Relaxed crystal structures

BiV47N24 (Cm), relaxed in r2SCAN:
{"group": "Cm", "cell": {"a": 9.831, "b": 16.969, "c": 9.074, "beta": 91.01}, "sites": [["Bi", "2a", 0, 0, 0], ["V", "2a", 0.001, 0, 0.5167], ["V", "2a", 0.3332, 0, 0.2683], ["V", "2a", 0.3516, 0, 0.7611], ["V", "2a", 0.4989, 0, 0.0157], ["V", "2a", 0.4999, 0, 0.5137], ["V", "2a", 0.8257, 0, 0.2717], ["V", "2a", 0.8307, 0, 0.7659], ["V", "4b", 0.0023, 0.1665, 0.5157], ["V", "4b", 0.0043, 0.334, 0.5157], ["V", "4b", 0.076, 0.085, 0.2726], ["V", "4b", 0.0793, 0.4152, 0.2713], ["V", "4b", 0.0802, 0.2486, 0.2681], ["V", "4b", 0.0873, 0.4148, 0.7708], ["V", "4b", 0.0879, 0.2492, 0.773], ["V", "4b", 0.0925, 0.0838, 0.7581], ["V", "4b", 0.245, 0.2495, 0.0143], ["V", "4b", 0.245, 0.4145, 0.0224], ["V", "4b", 0.2512, 0.2496, 0.5193], ["V", "4b", 0.2517, 0.4159, 0.518], ["V", "4b", 0.2528, 0.0842, 0.5122], ["V", "4b", 0.2538, 0.0857, 0.0088], ["V", "4b", 0.3224, 0.3301, 0.2788], ["V", "4b", 0.3304, 0.1645, 0.2707], ["V", "4b", 0.3369, 0.3346, 0.7706], ["V", "4b", 0.338, 0.1666, 0.7674], ["V", "4b", 0.494, 0.3299, 0.025], ["V", "4b", 0.4978, 0.1657, 0.0171], ["N", "2a", 0.1656, 0, 0.3901], ["N", "2a", 0.1961, 0, 0.8681], ["N", "2a", 0.6651, 0, 0.3943], ["N", "2a", 0.6665, 0, 0.8955], ["N", "4b", 0.1615, 0.3312, 0.145], ["N", "4b", 0.1657, 0.165, 0.1427], ["N", "4b", 0.169, 0.3326, 0.6447], ["N", "4b", 0.1701, 0.1672, 0.6409], ["N", "4b", 0.4023, 0.4067, 0.1624], ["N", "4b", 0.4149, 0.0828, 0.1422], ["N", "4b", 0.4164, 0.2498, 0.8937], ["N", "4b", 0.4165, 0.2482, 0.3953], ["N", "4b", 0.419, 0.4165, 0.6423], ["N", "4b", 0.4218, 0.0846, 0.6387]]}

LaV47N24 (Cm), relaxed in r2SCAN:
{"group": "Cm", "cell": {"a": 9.827, "b": 16.991, "c": 9.111, "beta": 90.98}, "sites": [["La", "2a", 0, 0, 0], ["V", "2a", 0.01, 0, 0.5156], ["V", "2a", 0.3424, 0, 0.269], ["V", "2a", 0.3589, 0, 0.7643], ["V", "2a", 0.5096, 0, 0.0184], ["V", "2a", 0.5098, 0, 0.5169], ["V", "2a", 0.8327, 0, 0.7522], ["V", "2a", 0.839, 0, 0.2766], ["V", "4b", 0.0039, 0.1727, 0.0308], ["V", "4b", 0.0087, 0.3338, 0.0199], ["V", "4b", 0.0126, 0.1662, 0.5166], ["V", "4b", 0.0139, 0.3341, 0.5178], ["V", "4b", 0.0891, 0.0871, 0.2782], ["V", "4b", 0.0896, 0.4154, 0.2743], ["V", "4b", 0.0919, 0.249, 0.2715], ["V", "4b", 0.0962, 0.4144, 0.773], ["V", "4b", 0.0993, 0.249, 0.7754], ["V", "4b", 0.1047, 0.0838, 0.7546], ["V", "4b", 0.2496, 0.4115, 0.0221], ["V", "4b", 0.2562, 0.2491, 0.0168], ["V", "4b", 0.2602, 0.4157, 0.5195], ["V", "4b", 0.2609, 0.2502, 0.5199], ["V", "4b", 0.2638, 0.084, 0.5146], ["V", "4b", 0.2674, 0.0874, 0.0094], ["V", "4b", 0.3349, 0.3307, 0.2788], ["V", "4b", 0.3419, 0.1649, 0.2718], ["V", "4b", 0.3482, 0.3362, 0.7744], ["V", "4b", 0.3485, 0.1666, 0.7696], ["N", "2a", 0.1765, 0, 0.3926], ["N", "2a", 0.2001, 0, 0.8739], ["N", "2a", 0.675, 0, 0.3963], ["N", "2a", 0.6808, 0, 0.8978], ["N", "4b", 0.1722, 0.3308, 0.1495], ["N", "4b", 0.1767, 0.1648, 0.1445], ["N", "4b", 0.1798, 0.3325, 0.6475], ["N", "4b", 0.1817, 0.168, 0.6412], ["N", "4b", 0.4141, 0.4091, 0.1626], ["N", "4b", 0.4261, 0.0828, 0.145], ["N", "4b", 0.4273, 0.2484, 0.3969], ["N", "4b", 0.4273, 0.2499, 0.8943], ["N", "4b", 0.4303, 0.4163, 0.6413], ["N", "4b", 0.4316, 0.0845, 0.6415]]}

MgV47N24 (Cm), relaxed in r2SCAN:
{"group": "Cm", "cell": {"a": 9.759, "b": 16.918, "c": 9.044, "beta": 90.16}, "sites": [["Mg", "2a", 0, 0, 0], ["V", "2a", 0.0011, 0, 0.4969], ["V", "2a", 0.1667, 0, 0.7438], ["V", "2a", 0.1704, 0, 0.2513], ["V", "2a", 0.4996, 0, 0.9972], ["V", "2a", 0.5008, 0, 0.4977], ["V", "2a", 0.6603, 0, 0.2452], ["V", "2a", 0.6663, 0, 0.7438], ["V", "4b", 0.166, 0.1653, 0.2417], ["V", "4b", 0.1656, 0.3342, 0.2433], ["V", "4b", 0.1672, 0.3346, 0.743], ["V", "4b", 0.1694, 0.1666, 0.7409], ["V", "4b", 0.2462, 0.4148, 0.0009], ["V", "4b", 0.248, 0.4157, 0.4978], ["V", "4b", 0.2485, 0.0846, 0.4979], ["V", "4b", 0.2486, 0.0855, 0.9955], ["V", "4b", 0.2506, 0.2505, 0.4964], ["V", "4b", 0.2523, 0.2502, 0.9978], ["V", "4b", 0.4134, 0.2501, 0.2422], ["V", "4b", 0.4145, 0.2503, 0.7427], ["V", "4b", 0.4163, 0.0849, 0.2423], ["V", "4b", 0.4155, 0.4161, 0.2433], ["V", "4b", 0.4179, 0.0844, 0.7423], ["V", "4b", 0.4202, 0.4144, 0.7402], ["V", "4b", 0.4976, 0.1656, 0.4974], ["V", "4b", 0.499, 0.1658, 0.9967], ["V", "4b", 0.4995, 0.3324, 0.9938], ["V", "4b", 0.4987, 0.3339, 0.4969], ["N", "2a", 0.3312, 0, 0.1188], ["N", "2a", 0.3329, 0, 0.62], ["N", "2a", 0.8248, 0, 0.1259], ["N", "2a", 0.8339, 0, 0.6202], ["N", "4b", 0.0814, 0.4163, 0.3712], ["N", "4b", 0.0823, 0.0836, 0.3705], ["N", "4b", 0.0825, 0.2502, 0.1201], ["N", "4b", 0.0828, 0.2505, 0.6196], ["N", "4b", 0.083, 0.417, 0.87], ["N", "4b", 0.0854, 0.0855, 0.8659], ["N", "4b", 0.3319, 0.167, 0.3698], ["N", "4b", 0.3321, 0.3338, 0.3695], ["N", "4b", 0.3324, 0.3341, 0.87], ["N", "4b", 0.3339, 0.1674, 0.8688]]}

MgV47N24 (Cm), relaxed in PBEsol:
{"group": "Cm", "cell": {"a": 9.712, "b": 16.827, "c": 8.992, "beta": 90.2}, "sites": [["Mg", "2a", 0, 0, 0], ["V", "2a", 0.0002, 0, 0.505], ["V", "2a", 0.3337, 0, 0.2566], ["V", "2a", 0.3403, 0, 0.755], ["V", "2a", 0.5015, 0, 0.005], ["V", "2a", 0.5005, 0, 0.5044], ["V", "2a", 0.8297, 0, 0.7495], ["V", "2a", 0.8334, 0, 0.2574], ["V", "4b", 0.0004, 0.1678, 0.0087], ["V", "4b", 0.0011, 0.3339, 0.0053], ["V", "4b", 0.0016, 0.1664, 0.5051], ["V", "4b", 0.0027, 0.334, 0.5046], ["V", "4b", 0.0807, 0.0853, 0.2601], ["V", "4b", 0.0831, 0.4159, 0.2583], ["V", "4b", 0.0853, 0.2497, 0.2578], ["V", "4b", 0.0848, 0.4155, 0.7582], ["V", "4b", 0.086, 0.0834, 0.7565], ["V", "4b", 0.0866, 0.2498, 0.7584], ["V", "4b", 0.249, 0.2498, 0.0043], ["V", "4b", 0.2508, 0.2496, 0.5057], ["V", "4b", 0.2511, 0.4147, 0.0066], ["V", "4b", 0.2522, 0.0839, 0.5041], ["V", "4b", 0.2517, 0.4158, 0.5044], ["V", "4b", 0.2541, 0.0848, 0.001], ["V", "4b", 0.3313, 0.3331, 0.2597], ["V", "4b", 0.3337, 0.1658, 0.2573], ["V", "4b", 0.3354, 0.1662, 0.7571], ["V", "4b", 0.3351, 0.3345, 0.7588], ["N", "2a", 0.1666, 0, 0.3806], ["N", "2a", 0.176, 0, 0.8755], ["N", "2a", 0.6677, 0, 0.3814], ["N", "2a", 0.6691, 0, 0.8825], ["N", "4b", 0.1666, 0.3326, 0.1325], ["N", "4b", 0.1682, 0.166, 0.1311], ["N", "4b", 0.1686, 0.1663, 0.6316], ["N", "4b", 0.1687, 0.333, 0.6316], ["N", "4b", 0.4149, 0.4146, 0.1355], ["N", "4b", 0.4176, 0.0831, 0.1313], ["N", "4b", 0.4178, 0.2496, 0.3816], ["N", "4b", 0.418, 0.2499, 0.8813], ["N", "4b", 0.4185, 0.4165, 0.6308], ["N", "4b", 0.4193, 0.0837, 0.6299]]}

AuV47N24 (Cm), relaxed in r2SCAN:
{"group": "Cm", "cell": {"a": 9.798, "b": 16.917, "c": 9.062, "beta": 90.62}, "sites": [["Au", "2a", 0, 0, 0], ["V", "2a", 0.0183, 0, 0.5357], ["V", "2a", 0.351, 0, 0.2853], ["V", "2a", 0.3687, 0, 0.7822], ["V", "2a", 0.5185, 0, 0.0317], ["V", "2a", 0.5192, 0, 0.5317], ["V", "2a", 0.8382, 0, 0.7732], ["V", "2a", 0.8484, 0, 0.2858], ["V", "4b", 0.0142, 0.164, 0.0346], ["V", "4b", 0.0158, 0.3339, 0.0339], ["V", "4b", 0.0195, 0.1661, 0.5337], ["V", "4b", 0.0215, 0.3341, 0.5317], ["V", "4b", 0.0948, 0.0849, 0.2907], ["V", "4b", 0.0982, 0.4154, 0.2877], ["V", "4b", 0.1005, 0.2485, 0.2857], ["V", "4b", 0.1045, 0.2495, 0.7893], ["V", "4b", 0.1047, 0.4139, 0.7882], ["V", "4b", 0.1082, 0.0831, 0.7835], ["V", "4b", 0.263, 0.2485, 0.0311], ["V", "4b", 0.2666, 0.4146, 0.0403], ["V", "4b", 0.2682, 0.0836, 0.0295], ["V", "4b", 0.268, 0.2489, 0.5351], ["V", "4b", 0.2701, 0.4153, 0.5323], ["V", "4b", 0.271, 0.0841, 0.5313], ["V", "4b", 0.3423, 0.3309, 0.2939], ["V", "4b", 0.3487, 0.1648, 0.2864], ["V", "4b", 0.3543, 0.166, 0.7852], ["V", "4b", 0.3535, 0.3336, 0.7861], ["N", "2a", 0.1841, 0, 0.4099], ["N", "2a", 0.2101, 0, 0.8906], ["N", "2a", 0.6848, 0, 0.4096], ["N", "2a", 0.6868, 0, 0.9136], ["N", "4b", 0.1811, 0.3314, 0.1609], ["N", "4b", 0.1824, 0.1646, 0.1591], ["N", "4b", 0.1863, 0.3324, 0.6598], ["N", "4b", 0.187, 0.1663, 0.6598], ["N", "4b", 0.4267, 0.4099, 0.1758], ["N", "4b", 0.4335, 0.0829, 0.1584], ["N", "4b", 0.4345, 0.2487, 0.4112], ["N", "4b", 0.4346, 0.2502, 0.9113], ["N", "4b", 0.4367, 0.4161, 0.6607], ["N", "4b", 0.4396, 0.0843, 0.6569]]}

PdV47N24 (Cm), relaxed in r2SCAN:
{"group": "Cm", "cell": {"a": 9.772, "b": 16.927, "c": 9.042, "beta": 90.33}, "sites": [["Pd", "2a", 0, 0, 0], ["V", "2a", 0.0072, 0, 0.5212], ["V", "2a", 0.3407, 0, 0.2716], ["V", "2a", 0.3527, 0, 0.7692], ["V", "2a", 0.5082, 0, 0.0176], ["V", "2a", 0.5079, 0, 0.5179], ["V", "2a", 0.8347, 0, 0.764], ["V", "2a", 0.8403, 0, 0.2695], ["V", "4b", 0.0058, 0.1642, 0.0189], ["V", "4b", 0.0069, 0.334, 0.0196], ["V", "4b", 0.0091, 0.1663, 0.52], ["V", "4b", 0.0106, 0.3344, 0.5182], ["V", "4b", 0.0853, 0.085, 0.2763], ["V", "4b", 0.0887, 0.4157, 0.2734], ["V", "4b", 0.0911, 0.2488, 0.2725], ["V", "4b", 0.0934, 0.4149, 0.774], ["V", "4b", 0.0938, 0.25, 0.7748], ["V", "4b", 0.0946, 0.0837, 0.7717], ["V", "4b", 0.2539, 0.2489, 0.0177], ["V", "4b", 0.2573, 0.2491, 0.5207], ["V", "4b", 0.259, 0.0835, 0.0164], ["V", "4b", 0.2594, 0.0839, 0.5184], ["V", "4b", 0.2586, 0.4147, 0.0244], ["V", "4b", 0.2601, 0.4154, 0.5174], ["V", "4b", 0.3333, 0.3313, 0.2789], ["V", "4b", 0.3388, 0.165, 0.2727], ["V", "4b", 0.3423, 0.3338, 0.7726], ["V", "4b", 0.3427, 0.1656, 0.7723], ["N", "2a", 0.1736, 0, 0.3959], ["N", "2a", 0.1875, 0, 0.8861], ["N", "2a", 0.6751, 0, 0.3951], ["N", "2a", 0.678, 0, 0.8992], ["N", "4b", 0.172, 0.3319, 0.1466], ["N", "4b", 0.1727, 0.1649, 0.1452], ["N", "4b", 0.1759, 0.1665, 0.6463], ["N", "4b", 0.1758, 0.333, 0.6458], ["N", "4b", 0.4193, 0.4106, 0.1575], ["N", "4b", 0.4239, 0.083, 0.1449], ["N", "4b", 0.4243, 0.2489, 0.3972], ["N", "4b", 0.4245, 0.2501, 0.897], ["N", "4b", 0.4258, 0.4161, 0.6463], ["N", "4b", 0.4277, 0.0839, 0.6438]]}

V47WN24 (Cm), relaxed in r2SCAN:
{"group": "Cm", "cell": {"a": 9.768, "b": 16.903, "c": 9.049, "beta": 90.16}, "sites": [["V", "2a", 0, 0, 0], ["V", "2a", 0.0003, 0, 0.5001], ["V", "2a", 0.1614, 0, 0.747], ["V", "2a", 0.1635, 0, 0.2459], ["V", "2a", 0.4997, 0, 0.9999], ["V", "2a", 0.6635, 0, 0.7456], ["V", "2a", 0.6651, 0, 0.243], ["V", "4b", 0.1651, 0.1661, 0.7463], ["V", "4b", 0.1655, 0.334, 0.7461], ["V", "4b", 0.166, 0.1657, 0.2457], ["V", "4b", 0.1672, 0.3334, 0.2446], ["V", "4b", 0.2472, 0.0842, 0.0002], ["V", "4b", 0.2474, 0.0849, 0.5002], ["V", "4b", 0.2479, 0.4158, 0.9991], ["V", "4b", 0.2493, 0.4159, 0.4992], ["V", "4b", 0.2503, 0.2501, 0.5002], ["V", "4b", 0.2499, 0.2501, 0.9997], ["V", "4b", 0.413, 0.2499, 0.7451], ["V", "4b", 0.4142, 0.2501, 0.2457], ["V", "4b", 0.4153, 0.0843, 0.2451], ["V", "4b", 0.4146, 0.0845, 0.7491], ["V", "4b", 0.4154, 0.4157, 0.7458], ["V", "4b", 0.4164, 0.4158, 0.2455], ["V", "4b", 0.4975, 0.166, 0.9998], ["V", "4b", 0.4973, 0.3341, 0.9998], ["V", "4b", 0.4982, 0.1666, 0.4989], ["V", "4b", 0.4981, 0.3342, 0.4996], ["W", "2a", 0.4979, 0, 0.5016], ["N", "2a", 0.3268, 0, 0.6277], ["N", "2a", 0.3313, 0, 0.1227], ["N", "2a", 0.8322, 0, 0.6231], ["N", "2a", 0.8325, 0, 0.1221], ["N", "4b", 0.0811, 0.0835, 0.8733], ["N", "4b", 0.082, 0.0833, 0.3729], ["N", "4b", 0.0818, 0.2498, 0.1224], ["N", "4b", 0.0818, 0.25, 0.6227], ["N", "4b", 0.0817, 0.4167, 0.8732], ["N", "4b", 0.0844, 0.4152, 0.3687], ["N", "4b", 0.3311, 0.1671, 0.8736], ["N", "4b", 0.3318, 0.167, 0.3724], ["N", "4b", 0.3324, 0.3332, 0.3726], ["N", "4b", 0.3316, 0.3332, 0.8724]]}

ZrV47N24 (Cm), relaxed in r2SCAN:
{"group": "Cm", "cell": {"a": 9.786, "b": 16.939, "c": 9.072, "beta": 90.36}, "sites": [["Zr", "2a", 0, 0, 0], ["V", "2a", 0.0011, 0, 0.5044], ["V", "2a", 0.3352, 0, 0.2575], ["V", "2a", 0.3424, 0, 0.7548], ["V", "2a", 0.5, 0, 0.0048], ["V", "2a", 0.5007, 0, 0.5039], ["V", "2a", 0.8319, 0, 0.7519], ["V", "2a", 0.8341, 0, 0.261], ["V", "4b", 0.0013, 0.1695, 0.0108], ["V", "4b", 0.0023, 0.3342, 0.0055], ["V", "4b", 0.0037, 0.166, 0.5041], ["V", "4b", 0.0042, 0.3341, 0.5048], ["V", "4b", 0.0832, 0.0862, 0.2631], ["V", "4b", 0.0831, 0.4157, 0.2596], ["V", "4b", 0.085, 0.4151, 0.7589], ["V", "4b", 0.0861, 0.25, 0.2592], ["V", "4b", 0.089, 0.0843, 0.7509], ["V", "4b", 0.0892, 0.2496, 0.7605], ["V", "4b", 0.2475, 0.4143, 0.005], ["V", "4b", 0.2497, 0.2501, 0.0043], ["V", "4b", 0.2512, 0.2501, 0.5055], ["V", "4b", 0.2526, 0.4156, 0.5049], ["V", "4b", 0.2542, 0.0843, 0.5033], ["V", "4b", 0.2561, 0.0867, 0.0003], ["V", "4b", 0.3315, 0.3327, 0.2618], ["V", "4b", 0.3346, 0.1654, 0.2591], ["V", "4b", 0.3371, 0.1665, 0.7577], ["V", "4b", 0.3366, 0.3359, 0.761], ["N", "2a", 0.1684, 0, 0.3813], ["N", "2a", 0.1806, 0, 0.8711], ["N", "2a", 0.6677, 0, 0.3823], ["N", "2a", 0.6678, 0, 0.8814], ["N", "4b", 0.1669, 0.3325, 0.1337], ["N", "4b", 0.1695, 0.1665, 0.1326], ["N", "4b", 0.1702, 0.333, 0.6331], ["N", "4b", 0.1707, 0.1674, 0.6302], ["N", "4b", 0.4126, 0.4127, 0.1396], ["N", "4b", 0.4182, 0.0832, 0.1319], ["N", "4b", 0.419, 0.2493, 0.3828], ["N", "4b", 0.4191, 0.2501, 0.8815], ["N", "4b", 0.4195, 0.4166, 0.6301], ["N", "4b", 0.4205, 0.0839, 0.6299]]}

HfV47N24 (Cm), relaxed in r2SCAN:
{"group": "Cm", "cell": {"a": 9.782, "b": 16.933, "c": 9.067, "beta": 90.3}, "sites": [["Hf", "2a", 0, 0, 0], ["V", "2a", 0.0006, 0, 0.5038], ["V", "2a", 0.3351, 0, 0.2572], ["V", "2a", 0.3411, 0, 0.7547], ["V", "2a", 0.4995, 0, 0.0043], ["V", "2a", 0.5002, 0, 0.5034], ["V", "2a", 0.8321, 0, 0.7526], ["V", "2a", 0.8339, 0, 0.2603], ["V", "4b", 0.0014, 0.1692, 0.0096], ["V", "4b", 0.002, 0.3342, 0.0048], ["V", "4b", 0.0031, 0.166, 0.5037], ["V", "4b", 0.0036, 0.3341, 0.5042], ["V", "4b", 0.0831, 0.0859, 0.262], ["V", "4b", 0.083, 0.4157, 0.2589], ["V", "4b", 0.0843, 0.4152, 0.7582], ["V", "4b", 0.086, 0.25, 0.2587], ["V", "4b", 0.0879, 0.0844, 0.7515], ["V", "4b", 0.0885, 0.2496, 0.7597], ["V", "4b", 0.2477, 0.4146, 0.004], ["V", "4b", 0.2495, 0.2502, 0.0038], ["V", "4b", 0.2507, 0.2501, 0.5048], ["V", "4b", 0.2523, 0.4156, 0.5043], ["V", "4b", 0.2536, 0.0843, 0.5029], ["V", "4b", 0.2554, 0.0865, 0.0003], ["V", "4b", 0.3318, 0.3331, 0.2607], ["V", "4b", 0.3342, 0.1655, 0.2586], ["V", "4b", 0.3364, 0.1664, 0.7573], ["V", "4b", 0.3358, 0.3357, 0.7603], ["N", "2a", 0.168, 0, 0.3809], ["N", "2a", 0.179, 0, 0.8718], ["N", "2a", 0.6673, 0, 0.3817], ["N", "2a", 0.6669, 0, 0.8806], ["N", "4b", 0.1668, 0.3326, 0.1329], ["N", "4b", 0.1692, 0.1666, 0.1321], ["N", "4b", 0.1701, 0.1673, 0.6299], ["N", "4b", 0.1696, 0.3331, 0.6323], ["N", "4b", 0.4129, 0.4133, 0.1377], ["N", "4b", 0.4179, 0.0832, 0.1314], ["N", "4b", 0.4186, 0.2495, 0.3821], ["N", "4b", 0.4187, 0.25, 0.8809], ["N", "4b", 0.4189, 0.4166, 0.6298], ["N", "4b", 0.4197, 0.0839, 0.6295]]}
